Relaxed crystal structures

CaN2 (I4/mmm), relaxed in PBEsol:
{"group": "I4/mmm", "cell": {"a": 3.545, "c": 5.9}, "sites": [["Ca", "2a", 0, 0, 0], ["N", "4e", 0, 0, 0.3942]]}

Ca3Ni2BN4 (P-4m2), relaxed in r2SCAN:
{"group": "P-4m2", "cell": {"a": 3.425, "c": 11.934}, "sites": [["B", "1a", 0, 0, 0], ["N", "2e", 0, 0, 0.1126], ["Ni", "2e", 0, 0, 0.3515], ["N", "2g", 0, 0.5, 0.3496], ["Ca", "2f", 0.5, 0.5, 0.1726], ["Ca", "1c", 0.5, 0.5, 0.5]]}

Ca4NiBN4 (P4/mmm), relaxed in r2SCAN:
{"group": "P4/mmm", "cell": {"a": 3.53, "c": 11.717}, "sites": [["B", "1a", 0, 0, 0], ["N", "2g", 0, 0, 0.115], ["Ca", "2h", 0.5, 0.5, 0.1546], ["N", "2h", 0.5, 0.5, 0.3452], ["Ca", "2g", 0, 0, 0.3537], ["Ni", "1d", 0.5, 0.5, 0.5]]}

Ca3N5 (I4/mmm), relaxed in r2SCAN:
{"group": "I4/mmm", "cell": {"a": 3.595, "c": 16.785}, "sites": [["Ca", "2a", 0, 0, 0], ["Ca", "4e", 0, 0, 0.3524], ["N", "2b", 0, 0, 0.5], ["N", "4e", 0, 0, 0.1407], ["N", "4e", 0, 0, 0.2138]]}

CaN4 (P4/mbm), relaxed in r2SCAN:
{"group": "P4/mbm", "cell": {"a": 5.46, "c": 4.332}, "sites": [["Ca", "2a", 0, 0, 0], ["N", "8k", 0.1895, 0.6895, 0.3666]]}

CaN8 (Im-3m), relaxed in r2SCAN:
{"group": "Im-3m", "cell": {"a": 7.012}, "sites": [["Ca", "2a", 0, 0, 0], ["N", "16f", 0.2039, 0.2039, 0.2039]]}

CaN8 (P4/mmm), relaxed in r2SCAN:
{"group": "P4/mmm", "cell": {"a": 5.884, "c": 5.886}, "sites": [["Ca", "1a", 0, 0, 0], ["N", "4l", 0.4042, 0, 0], ["N", "2g", 0, 0, 0.404], ["N", "2h", 0.5, 0.5, 0.407]]}

CaN8 (I4/mmm), relaxed in r2SCAN:
{"group": "I4/mmm", "cell": {"a": 7.181, "c": 6.65}, "sites": [["Ca", "2a", 0, 0, 0], ["N", "16m", 0.2019, 0.2019, 0.2087]]}
